Relaxed structures from a DFT study of a free-standing 0.8 nm diameter [110] nanowire of IrAl (Pm-3m); 16 atoms per repeat

They can include metastable forms, forms that only their symmetry keeps from distorting, and reference structures, such as a clean host or a free molecule. Many lattices were held, and may come from another functional.

A wire (8 Al and 8 Ir atoms), relaxed in PBEsol:
16
Lattice="4.2341 0 0 0 18 0 0 -9 15.5885" pbc="T F F"
Al 2.117 3.359 4.849
Al 0 5.641 4.849
Ir 0 3.492 6.139
Ir 2.117 5.508 6.139
Ir 2.117 1.562 6.384
Ir 0 7.438 6.384
Al 0 1.419 7.794
Al 2.117 3.559 7.794
Al 0 5.441 7.794
Al 2.117 7.581 7.794
Ir 2.117 1.562 9.205
Ir 0 7.438 9.205
Ir 0 3.492 9.449
Ir 2.117 5.508 9.449
Al 2.117 3.359 10.739
Al 0 5.641 10.739

A wire (8 Al and 8 Ir atoms), relaxed in r2SCAN:
16
Lattice="4.2341 0 0 0 18 0 0 -9 15.5885" pbc="T F F"
Al 2.117 3.358 4.864
Al 0 5.642 4.864
Ir 0 3.491 6.145
Ir 2.117 5.51 6.145
Ir 2.117 1.548 6.371
Ir 0 7.452 6.371
Al 0 1.428 7.794
Al 2.117 3.544 7.794
Al 0 5.456 7.794
Al 2.117 7.572 7.794
Ir 2.117 1.548 9.217
Ir 0 7.452 9.217
Ir 0 3.49 9.443
Ir 2.117 5.509 9.443
Al 2.117 3.358 10.724
Al 0 5.642 10.724
